Relaxed crystal structures

Pd13S2 (P-1), relaxed in r2SCAN:
{"group": "P-1", "cell": {"a": 4.964, "b": 6.594, "c": 7.755, "alpha": 66.51, "beta": 88.28, "gamma": 82.43}, "sites": [["Pd", "1a", 0, 0, 0], ["Pd", "2i", 0.0502, 0.5313, 0.3031], ["Pd", "2i", 0.2086, 0.0536, 0.6086], ["Pd", "2i", 0.2362, 0.6089, 0.9307], ["Pd", "2i", 0.289, 0.1876, 0.2134], ["Pd", "2i", 0.4142, 0.6609, 0.5738], ["Pd", "2i", 0.4549, 0.2328, 0.8596], ["S", "2i", 0.1946, 0.8386, 0.3024]]}

La3ZrPd12 (P4/mmm), relaxed in r2SCAN:
{"group": "P4/mmm", "cell": {"a": 4.148, "c": 16.617}, "sites": [["La", "1a", 0, 0, 0], ["La", "2g", 0, 0, 0.2544], ["Zr", "1b", 0, 0, 0.5], ["Pd", "1c", 0.5, 0.5, 0], ["Pd", "1d", 0.5, 0.5, 0.5], ["Pd", "2h", 0.5, 0.5, 0.2577], ["Pd", "4i", 0, 0.5, 0.1284], ["Pd", "4i", 0, 0.5, 0.3866]]}

TmPd5Si (P4/mmm), relaxed in r2SCAN:
{"group": "P4/mmm", "cell": {"a": 3.986, "c": 7.046}, "sites": [["Tm", "1a", 0, 0, 0], ["Pd", "1c", 0.5, 0.5, 0], ["Pd", "4i", 0, 0.5, 0.299], ["Si", "1d", 0.5, 0.5, 0.5]]}

Pd3CuAl (Cmcm), relaxed in r2SCAN:
{"group": "Cmcm", "cell": {"a": 4.102, "b": 16.448, "c": 4.099}, "sites": [["Pd", "4c", 0, 0.059, 0.25], ["Pd", "4c", 0, 0.2502, 0.25], ["Pd", "4c", 0, 0.4404, 0.25], ["Cu", "4c", 0, 0.8477, 0.25], ["Al", "4c", 0, 0.6508, 0.25]]}

Pd3CuAl (Cmmm), relaxed in r2SCAN:
{"group": "Cmmm", "cell": {"a": 19.771, "b": 4.022, "c": 3.501}, "sites": [["Pd", "2a", 0, 0, 0], ["Al", "4g", 0.4002, 0, 0], ["Cu", "4g", 0.2033, 0, 0], ["Pd", "2c", 0.5, 0, 0.5], ["Pd", "4h", 0.105, 0, 0.5], ["Pd", "4h", 0.3004, 0, 0.5]]}
